Relaxed structures: P-4m2 InGaSb2(100) [zincblende (110)] on P42/mnm NiF2(110)

2 cells of InGaSb2(100) on 3 of NiF2(110), with [001] along [1-10]; the film is strained by +3.2% and +2.2% in the plane and −1.5% along its normal. The learned potential PET-MAD placed the film on the substrate, for up to three pairs of terminations. DFT then relaxed up to 6 Å on each side of the interface, with the rest of the substrate held and the rest of the film rigid, and the same atoms of each slab alone.

The interface (72 F, 10 Ga, 10 In, 36 Ni and 20 Sb atoms), relaxed in r2SCAN+rVV10:
148
Lattice="0 6.5315 0 -9.1733 0 0 0 0 53.76" pbc="T T F"
F -6.116 0.001 6.59
F -3.058 0.001 6.59
F -0.001 0.001 6.59
Ni -7.645 -0.001 7.729
Ni -4.587 -0.001 7.729
Ni -1.529 -0.001 7.729
F -7.645 2.036 7.775
F -4.587 2.036 7.775
F -1.53 2.036 7.775
F -7.645 4.495 7.771
F -4.587 4.495 7.771
F -1.529 4.495 7.771
Ni -6.116 3.266 7.982
Ni -3.058 3.266 7.982
Ni 0 3.266 7.982
F -6.115 6.53 9.132
F -3.057 6.53 9.132
F 0.001 6.53 9.132
F -6.116 3.268 9.887
F -3.058 3.268 9.887
F 0 3.268 9.887
F -7.643 1.293 11.133
F -4.586 1.293 11.133
F -1.528 1.293 11.133
F -7.643 5.236 11.139
F -4.586 5.236 11.139
F -1.528 5.236 11.139
Ni -6.115 6.53 11.103
Ni -3.057 6.53 11.103
Ni 0.001 6.53 11.103
Ni -7.644 3.265 11.178
Ni -4.587 3.265 11.178
Ni -1.529 3.265 11.178
F -6.115 3.266 12.422
F -3.058 3.266 12.422
F 0 3.266 12.422
F -6.115 0 13.111
F -3.058 0 13.111
F 0 0 13.111
Ni -7.644 0 14.4
Ni -4.587 0 14.4
Ni -1.529 0 14.4
F -7.644 1.977 14.4
F -4.587 1.977 14.4
F -1.529 1.977 14.4
Ni -6.115 3.266 14.4
Ni -3.058 3.266 14.4
Ni 0 3.266 14.4
F -7.644 4.554 14.4
F -4.587 4.554 14.4
F -1.529 4.554 14.4
F -6.115 0 15.688
F -3.058 0 15.688
F 0 0 15.688
F -6.115 3.266 16.377
F -3.058 3.266 16.377
F 0 3.266 16.377
Ni -6.115 0 17.665
Ni -3.058 0 17.665
Ni 0 0 17.665
F -7.644 1.288 17.665
F -4.587 1.288 17.665
F -1.529 1.288 17.665
Ni -7.644 3.266 17.665
Ni -4.587 3.266 17.665
Ni -1.529 3.266 17.665
F -7.644 5.243 17.665
F -4.587 5.243 17.665
F -1.529 5.243 17.665
F -6.115 3.266 18.954
F -3.058 3.266 18.954
F 0 3.266 18.954
F -6.115 0 19.643
F -3.058 0 19.643
F 0 0 19.643
Ni -9.172 3.268 20.935
Ni -6.116 3.273 20.924
Ni -3.059 3.269 20.935
F -1.529 4.548 20.916
F -7.646 4.553 20.916
F -4.586 4.552 20.917
Ni -1.529 6.525 20.936
F -7.641 1.98 20.954
F -4.59 1.98 20.953
F -1.529 1.976 20.959
Ni -7.631 6.529 20.953
Ni -4.6 6.529 20.953
F -9.162 6.505 22.235
F -3.068 6.507 22.235
F -6.116 6.513 22.28
F -6.116 3.337 22.895
F -3.058 3.334 22.923
F -0.001 3.329 22.923
F -1.529 1.33 24.043
Ni -3.023 0.031 24.216
Ni -0.036 0.029 24.218
F -7.7 1.324 24.202
F -4.532 1.326 24.203
Ni -7.626 3.328 24.205
Ni -4.606 3.329 24.205
Ni -1.529 3.294 24.215
F -1.53 5.258 24.155
F -7.688 5.31 24.328
F -4.543 5.31 24.327
Ni -6.116 0.052 24.356
F -9.147 3.241 25.524
F -3.085 3.246 25.522
F -6.115 3.317 25.466
Sb -1.529 0.329 26.979
Sb -6.115 0.538 27.016
In -8.488 2.064 27.345
In -3.742 2.065 27.343
Ga -6.115 5.568 29.215
Sb -8.418 4.089 29.274
Sb -3.814 4.088 29.274
Ga -1.53 5.556 29.292
Sb -6.117 0.571 31.45
Sb -1.53 0.6 31.472
In -8.396 2.284 31.466
In -3.837 2.284 31.466
Sb -8.41 4.074 33.651
Sb -3.823 4.074 33.651
Ga -6.116 5.56 33.651
Ga -1.53 5.56 33.651
Sb -6.117 0.588 35.839
Sb -1.531 0.588 35.839
In -8.41 2.286 35.839
In -3.823 2.286 35.839
Sb -8.41 4.074 38.027
Sb -3.823 4.074 38.027
Ga -6.116 5.56 38.028
Ga -1.53 5.56 38.028
Sb -6.117 0.588 40.216
Sb -1.531 0.588 40.216
In -8.41 2.286 40.216
In -3.823 2.286 40.216
Sb -8.41 4.074 42.404
Sb -3.823 4.074 42.404
Ga -6.116 5.56 42.404
Ga -1.53 5.56 42.404
Sb -6.116 0.653 44.542
Sb -1.53 0.653 44.542
In -8.406 2.353 44.684
In -3.82 2.353 44.684
Ga -6.12 5.134 46.206
Ga -1.533 5.134 46.206
Sb -8.413 3.961 47.042
Sb -3.827 3.961 47.042

The strained slab of P-4m2 InGaSb2(100) [zincblende (110)] alone (10 Ga, 10 In and 20 Sb atoms), relaxed in r2SCAN+rVV10:
40
Lattice="0 6.5315 0 -9.1733 0 0 0 0 33.6" pbc="T T F"
Sb -6.126 0.42 6.74
Sb -1.54 0.418 6.739
In -8.421 1.871 7.456
In -3.833 1.872 7.455
Sb -8.416 4.145 9.07
Sb -3.83 4.146 9.07
Ga -6.123 5.633 9.056
Ga -1.536 5.633 9.056
Sb -6.123 0.61 11.287
Sb -1.537 0.61 11.287
In -8.416 2.32 11.272
In -3.829 2.32 11.271
Sb -8.417 4.099 13.469
Sb -3.83 4.099 13.469
Ga -6.123 5.586 13.47
Ga -1.536 5.586 13.47
Sb -6.124 0.613 15.658
Sb -1.537 0.613 15.658
In -8.417 2.311 15.658
In -3.83 2.311 15.658
Sb -8.417 4.099 17.846
Sb -3.83 4.099 17.846
Ga -6.123 5.586 17.846
Ga -1.536 5.586 17.846
Sb -6.124 0.613 20.034
Sb -1.537 0.613 20.034
In -8.417 2.311 20.034
In -3.83 2.311 20.034
Sb -8.417 4.099 22.223
Sb -3.83 4.099 22.223
Ga -6.123 5.586 22.223
Ga -1.536 5.586 22.223
Sb -6.123 0.678 24.36
Sb -1.536 0.678 24.36
In -8.413 2.378 24.503
In -3.826 2.378 24.503
Ga -6.127 5.159 26.024
Ga -1.54 5.159 26.024
Sb -8.42 3.987 26.86
Sb -3.833 3.987 26.86

The interface (72 F, 10 Ga, 10 In, 36 Ni and 20 Sb atoms), relaxed in r2SCAN+rVV10:
148
Lattice="0 6.5315 0 -9.1733 0 0 0 0 53.76" pbc="T T F"
F -6.116 0.001 6.669
F -3.058 0.001 6.669
F -0.001 0.001 6.669
Ni -7.645 -0.001 7.808
Ni -4.587 -0.001 7.808
Ni -1.529 -0.001 7.808
F -7.645 2.036 7.854
F -4.587 2.036 7.854
F -1.53 2.036 7.854
F -7.645 4.495 7.85
F -4.587 4.495 7.85
F -1.529 4.495 7.85
Ni -6.116 3.266 8.061
Ni -3.058 3.266 8.061
Ni 0 3.266 8.061
F -6.115 6.53 9.211
F -3.057 6.53 9.211
F 0.001 6.53 9.211
F -6.116 3.268 9.966
F -3.058 3.268 9.966
F 0 3.268 9.966
F -7.643 1.293 11.212
F -4.586 1.293 11.212
F -1.528 1.293 11.212
F -7.643 5.236 11.218
F -4.586 5.236 11.218
F -1.528 5.236 11.218
Ni -6.115 6.53 11.182
Ni -3.057 6.53 11.182
Ni 0.001 6.53 11.182
Ni -7.644 3.265 11.257
Ni -4.587 3.265 11.257
Ni -1.529 3.265 11.257
F -6.115 3.266 12.501
F -3.058 3.266 12.501
F 0 3.266 12.501
F -6.115 0 13.19
F -3.058 0 13.19
F 0 0 13.19
Ni -7.644 0 14.478
Ni -4.587 0 14.478
Ni -1.529 0 14.478
F -7.644 1.977 14.478
F -4.587 1.977 14.478
F -1.529 1.977 14.478
Ni -6.115 3.266 14.478
Ni -3.058 3.266 14.478
Ni 0 3.266 14.478
F -7.644 4.554 14.478
F -4.587 4.554 14.478
F -1.529 4.554 14.478
F -6.115 0 15.767
F -3.058 0 15.767
F 0 0 15.767
F -6.115 3.266 16.456
F -3.058 3.266 16.456
F 0 3.266 16.456
Ni -6.115 0 17.744
Ni -3.058 0 17.744
Ni 0 0 17.744
F -7.644 1.288 17.744
F -4.587 1.288 17.744
F -1.529 1.288 17.744
Ni -7.644 3.266 17.744
Ni -4.587 3.266 17.744
Ni -1.529 3.266 17.744
F -7.644 5.243 17.744
F -4.587 5.243 17.744
F -1.529 5.243 17.744
F -6.115 3.266 19.032
F -3.058 3.266 19.032
F 0 3.266 19.032
F -6.115 0 19.721
F -3.058 0 19.721
F 0 0 19.721
Ni -6.116 3.266 21.022
Ni -3.058 3.266 21.022
Ni -0.001 3.273 21.007
F -7.638 4.547 20.99
F -4.587 4.541 20.974
F -1.537 4.547 20.992
Ni -7.655 6.522 21.026
Ni -4.587 6.52 21.006
Ni -1.519 6.522 21.027
F -7.645 1.977 21.054
F -4.587 1.976 21.054
F -1.529 1.976 21.054
F -6.12 6.467 22.301
F -3.054 6.466 22.304
F -0.001 6.473 22.339
F -6.104 3.365 23.024
F -3.074 3.364 23.024
F -0.001 3.386 22.972
F -4.588 1.35 24.029
F -7.583 1.343 24.181
F -1.595 1.343 24.186
Ni -6.073 0.053 24.283
Ni -3.104 0.052 24.286
Ni -7.666 3.342 24.284
Ni -4.589 3.286 24.324
Ni -1.51 3.342 24.284
F -4.589 5.247 24.284
Ni -0.001 0.081 24.395
F -7.585 5.329 24.447
F -1.591 5.329 24.448
F -0.002 3.335 25.527
F -6.192 3.174 25.684
F -2.984 3.168 25.682
Sb -9.171 0.72 26.948
Sb -4.584 0.447 26.972
Ga -6.767 2.013 27.314
Ga -2.402 2.012 27.316
In -9.171 5.459 29.13
Sb -6.877 3.765 29.318
Sb -2.292 3.764 29.318
In -4.584 5.42 29.311
Sb -9.172 0.654 31.423
Sb -4.586 0.717 31.466
Ga -6.903 2.176 31.482
Ga -2.267 2.175 31.482
Sb -6.879 3.744 33.655
Sb -2.292 3.744 33.655
In -9.172 5.442 33.655
In -4.585 5.442 33.655
Sb -9.172 0.698 35.843
Sb -4.585 0.698 35.843
Ga -6.878 2.185 35.843
Ga -2.291 2.185 35.843
Sb -6.879 3.744 38.032
Sb -2.292 3.744 38.032
In -9.172 5.442 38.031
In -4.585 5.442 38.031
Sb -9.172 0.698 40.22
Sb -4.585 0.698 40.22
Ga -6.878 2.185 40.22
Ga -2.291 2.185 40.22
Sb -6.879 3.744 42.408
Sb -2.292 3.744 42.408
In -9.172 5.442 42.408
In -4.585 5.442 42.408
Sb -9.168 0.737 44.608
Sb -4.581 0.737 44.608
Ga -6.873 2.213 44.636
Ga -2.286 2.213 44.636
In -4.596 4.982 46.222
In -0.009 4.982 46.222
Sb -6.889 3.544 46.953
Sb -2.303 3.544 46.953

The strained slab of P-4m2 InGaSb2(100) [zincblende (110)] alone (10 Ga, 10 In and 20 Sb atoms), relaxed in r2SCAN+rVV10:
40
Lattice="0 6.5315 0 -9.1733 0 0 0 0 33.6" pbc="T T F"
Sb -4.593 0.595 6.718
Sb -0.006 0.597 6.72
Ga -6.885 1.764 7.561
Ga -2.3 1.764 7.561
In -4.59 5.512 9.075
In -0.004 5.512 9.076
Sb -6.884 3.815 9.245
Sb -2.297 3.815 9.245
Sb -4.591 0.71 11.349
Sb -0.004 0.711 11.35
Ga -6.885 2.208 11.412
Ga -2.298 2.208 11.412
Sb -6.888 3.781 13.575
Sb -2.301 3.781 13.575
In -4.594 5.479 13.575
In -0.007 5.479 13.575
Sb -4.594 0.735 15.763
Sb -0.008 0.735 15.763
Ga -6.887 2.222 15.763
Ga -2.3 2.222 15.763
Sb -6.888 3.781 17.951
Sb -2.301 3.781 17.951
In -4.594 5.479 17.951
In -0.007 5.479 17.951
Sb -4.594 0.735 20.14
Sb -0.008 0.735 20.14
Ga -6.887 2.222 20.14
Ga -2.3 2.222 20.14
Sb -6.888 3.781 22.328
Sb -2.301 3.781 22.328
In -4.594 5.479 22.328
In -0.007 5.479 22.328
Sb -4.59 0.774 24.528
Sb -0.004 0.774 24.528
Ga -6.882 2.249 24.556
Ga -2.295 2.249 24.556
In -4.605 5.018 26.142
In -0.018 5.018 26.142
Sb -6.899 3.58 26.872
Sb -2.312 3.58 26.872
